Relaxed structures: Cmcm Nb2B3(010) on F-43m ZnS(110)

6 cells of Nb2B3(010) on 3 of ZnS(110), with [100] along [1-1-2]; the film is strained by −0.4% and −0.7% in the plane and +0.4% along its normal. The learned potential PET-MAD placed the film on the substrate, for up to three pairs of terminations. DFT then relaxed up to 6 Å on each side of the interface, with the rest of the substrate held and the rest of the film rigid, and the same atoms of each slab alone.

The interface (72 B, 48 Nb, 30 S and 30 Zn atoms), relaxed in r2SCAN+rVV10:
180
Lattice="3.7975 5.3705 0 -7.595 5.3705 0 0 0 50.4" pbc="T T F"
S -3.799 4.121 6.745
S -0.002 4.121 6.745
S -3.799 9.491 6.745
Zn -1.902 3.067 7.31
Zn 1.896 3.067 7.31
Zn -1.902 8.438 7.31
Zn -3.796 5.366 8.685
Zn 0.002 5.366 8.685
Zn -3.796 10.737 8.685
S -1.898 1.343 8.787
S -5.695 6.714 8.787
S -1.898 6.714 8.787
S -3.796 4.047 10.644
S 0.001 4.047 10.644
S -3.796 9.418 10.644
Zn -1.898 2.696 10.693
Zn 1.9 2.696 10.693
Zn -1.898 8.066 10.693
Zn 0 0 12.563
S -1.899 1.343 12.563
Zn -3.798 5.37 12.563
Zn 0 5.37 12.563
S -5.696 6.713 12.563
S -1.899 6.713 12.563
Zn -1.899 2.685 14.462
Zn 1.899 2.685 14.462
S -3.797 4.028 14.462
S 0 4.028 14.462
Zn -1.899 8.056 14.462
S -3.798 9.398 14.462
Zn 0 0 16.361
S -1.899 1.343 16.361
Zn -3.798 5.37 16.361
Zn 0 5.37 16.361
S -5.696 6.713 16.361
S -1.899 6.713 16.361
Zn -1.899 2.685 18.26
Zn 1.899 2.685 18.26
S -3.797 4.028 18.26
S 0 4.028 18.26
Zn -1.899 8.056 18.26
S -3.798 9.398 18.26
Zn -3.828 5.396 20.122
Zn 0.05 5.428 20.103
S -1.906 6.679 20.132
S -1.845 1.38 20.172
S -5.732 6.699 20.186
Zn -3.809 10.697 20.202
Zn -1.823 2.896 21.932
S -3.88 3.972 21.921
S 0.104 4.156 22.006
Zn -1.918 7.935 22.08
Zn -5.754 7.968 22.124
S -3.81 9.296 22.092
S -1.953 1.976 24.044
Zn 0.736 5.268 23.994
S -2.218 6.62 24.014
Zn -3.542 4.689 24.085
Zn -4.126 9.732 24.34
S -5.873 7.085 24.416
Nb -0.459 1.206 26.014
Nb -3.686 7.39 26.028
Nb -3.023 2.926 26.084
Nb 1.398 3.762 26.093
Nb -5.564 4.824 26.076
Nb -1.148 5.653 26.082
B -0.809 3.417 26.881
B -3.353 5.176 26.879
B 1.076 6.05 26.876
B -1.433 7.905 26.869
B -3.977 9.658 26.855
B -5.885 6.966 27.02
B 2.359 5.184 27.733
B -2.711 8.774 27.736
B 0.435 2.493 27.808
B -2.085 4.294 27.76
B -4.604 6.078 27.79
B -0.179 6.975 27.764
Nb -1.765 2.052 28.695
Nb -4.296 3.854 28.715
Nb 0.136 4.73 28.713
Nb -6.841 5.609 28.719
Nb -2.396 6.532 28.692
Nb -4.915 8.342 28.717
B 0.446 2.5 29.614
B -2.081 4.29 29.598
B 2.351 5.186 29.599
B -4.61 6.079 29.61
B -0.183 6.975 29.595
B -2.713 8.763 29.599
B -0.818 3.392 30.497
B -3.344 5.189 30.496
B 1.086 6.082 30.493
B -5.88 6.972 30.492
B -1.449 7.87 30.492
B -3.98 9.658 30.503
Nb -0.499 1.156 31.388
Nb -3.031 2.946 31.388
Nb 1.4 3.841 31.388
Nb -5.562 4.736 31.388
Nb -1.132 5.631 31.388
Nb -3.664 7.422 31.388
B -0.817 3.393 32.304
B -3.349 5.184 32.304
B 1.082 6.079 32.304
B -5.88 6.974 32.304
B -1.45 7.869 32.304
B -3.982 9.659 32.304
B 0.449 2.498 33.267
B -2.083 4.288 33.267
B 2.347 5.183 33.267
B -4.615 6.078 33.267
B -0.184 6.973 33.267
B -2.716 8.764 33.267
Nb -1.766 2.05 33.999
Nb -4.298 3.84 33.999
Nb 0.132 4.735 33.999
Nb -6.83 5.63 33.999
Nb -2.399 6.526 33.999
Nb -4.931 8.316 33.999
Nb 0.448 2.498 35.857
Nb -2.083 4.288 35.857
Nb 2.347 5.183 35.857
Nb -4.615 6.078 35.857
Nb -0.184 6.973 35.857
Nb -2.716 8.763 35.857
B -1.766 2.049 36.59
B -4.298 3.839 36.59
B 0.133 4.735 36.59
B -6.829 5.63 36.59
B -2.399 6.525 36.59
B -4.931 8.315 36.59
B -0.499 1.155 37.553
B -3.031 2.946 37.553
B 1.399 3.841 37.553
B -5.563 4.736 37.553
B -1.132 5.631 37.553
B -3.664 7.421 37.553
Nb -0.815 3.394 38.468
Nb -3.347 5.184 38.468
Nb 1.084 6.079 38.468
Nb -5.878 6.974 38.468
Nb -1.448 7.869 38.468
Nb -3.98 9.659 38.468
B -0.5 1.155 39.345
B -3.032 2.945 39.345
B 1.398 3.84 39.345
B -5.564 4.735 39.345
B -1.133 5.63 39.345
B -3.665 7.42 39.345
B -1.767 2.05 40.244
B -4.298 3.84 40.244
B 0.132 4.735 40.244
B -6.83 5.63 40.244
B -2.4 6.525 40.244
B -4.931 8.316 40.244
Nb 0.45 2.498 41.127
Nb -2.082 4.288 41.127
Nb 2.349 5.183 41.127
Nb -4.613 6.078 41.127
Nb -0.183 6.973 41.127
Nb -2.714 8.763 41.127
B -1.766 2.048 42.048
B -4.298 3.838 42.048
B 0.132 4.734 42.048
B -6.83 5.629 42.048
B -2.399 6.524 42.048
B -4.931 8.314 42.048
B -0.5 1.152 42.99
B -3.032 2.943 42.99
B 1.398 3.838 42.99
B -5.564 4.733 42.99
B -1.133 5.628 42.99
B -3.665 7.418 42.99
Nb -0.816 3.392 43.693
Nb -3.348 5.182 43.693
Nb 1.083 6.077 43.693
Nb -5.879 6.972 43.693
Nb -1.449 7.867 43.693
Nb -3.981 9.657 43.693

The strained slab of Cmcm Nb2B3(010) alone (72 B and 48 Nb atoms), relaxed in r2SCAN+rVV10:
120
Lattice="3.7975 5.3705 0 -7.595 5.3705 0 0 0 30.72" pbc="T T F"
Nb -0.489 1.159 6.581
Nb -3.021 2.949 6.581
Nb 1.41 3.844 6.581
Nb -5.552 4.739 6.581
Nb -1.122 5.635 6.581
Nb -3.654 7.424 6.581
B -0.806 3.397 7.256
B -3.337 5.187 7.256
B 1.093 6.082 7.256
B -5.869 6.977 7.256
B -1.439 7.872 7.256
B -3.97 9.662 7.256
B 0.46 2.502 8.178
B -2.071 4.292 8.178
B 2.359 5.187 8.178
B -4.603 6.082 8.178
B -0.173 6.977 8.178
B -2.704 8.767 8.178
Nb -1.755 2.054 9.135
Nb -4.287 3.844 9.135
Nb 0.144 4.739 9.135
Nb -6.818 5.634 9.135
Nb -2.388 6.53 9.135
Nb -4.92 8.32 9.135
B 0.46 2.502 10.035
B -2.071 4.292 10.035
B 2.359 5.187 10.035
B -4.603 6.082 10.035
B -0.173 6.977 10.035
B -2.704 8.767 10.035
B -0.806 3.397 10.919
B -3.337 5.187 10.919
B 1.093 6.082 10.919
B -5.869 6.977 10.919
B -1.439 7.872 10.919
B -3.97 9.662 10.919
Nb -0.489 1.159 11.82
Nb -3.02 2.949 11.82
Nb 1.41 3.844 11.82
Nb -5.552 4.739 11.82
Nb -1.122 5.635 11.82
Nb -3.653 7.425 11.82
B -0.807 3.396 12.736
B -3.338 5.187 12.736
B 1.092 6.082 12.736
B -5.87 6.977 12.736
B -1.44 7.872 12.736
B -3.971 9.662 12.736
B 0.459 2.501 13.7
B -2.073 4.291 13.7
B 2.357 5.186 13.7
B -4.605 6.081 13.7
B -0.174 6.976 13.7
B -2.706 8.767 13.7
Nb -1.756 2.053 14.431
Nb -4.288 3.843 14.431
Nb 0.142 4.738 14.431
Nb -6.82 5.634 14.431
Nb -2.389 6.529 14.431
Nb -4.921 8.319 14.431
Nb 0.459 2.501 16.289
Nb -2.073 4.291 16.289
Nb 2.357 5.186 16.289
Nb -4.605 6.081 16.289
Nb -0.174 6.976 16.289
Nb -2.706 8.766 16.289
B -1.756 2.053 17.022
B -4.287 3.843 17.022
B 0.143 4.738 17.022
B -6.819 5.633 17.022
B -2.389 6.528 17.022
B -4.92 8.318 17.022
B -0.489 1.158 17.985
B -3.021 2.949 17.985
B 1.41 3.844 17.985
B -5.553 4.739 17.985
B -1.122 5.634 17.985
B -3.654 7.424 17.985
Nb -0.805 3.397 18.9
Nb -3.337 5.187 18.9
Nb 1.094 6.082 18.9
Nb -5.868 6.977 18.9
Nb -1.438 7.872 18.9
Nb -3.97 9.662 18.9
B -0.49 1.158 19.777
B -3.022 2.948 19.777
B 1.408 3.843 19.777
B -5.554 4.738 19.777
B -1.123 5.633 19.777
B -3.655 7.423 19.777
B -1.757 2.053 20.676
B -4.288 3.843 20.676
B 0.142 4.738 20.676
B -6.82 5.633 20.676
B -2.39 6.528 20.676
B -4.921 8.319 20.676
Nb 0.46 2.501 21.559
Nb -2.071 4.291 21.559
Nb 2.359 5.186 21.559
Nb -4.603 6.081 21.559
Nb -0.173 6.976 21.559
Nb -2.704 8.766 21.559
B -1.756 2.051 22.48
B -4.288 3.842 22.48
B 0.143 4.737 22.48
B -6.819 5.632 22.48
B -2.389 6.527 22.48
B -4.921 8.317 22.48
B -0.49 1.155 23.422
B -3.022 2.946 23.422
B 1.409 3.841 23.422
B -5.554 4.736 23.422
B -1.123 5.631 23.422
B -3.655 7.421 23.422
Nb -0.806 3.395 24.125
Nb -3.338 5.185 24.125
Nb 1.093 6.08 24.125
Nb -5.869 6.975 24.125
Nb -1.439 7.87 24.125
Nb -3.971 9.66 24.125
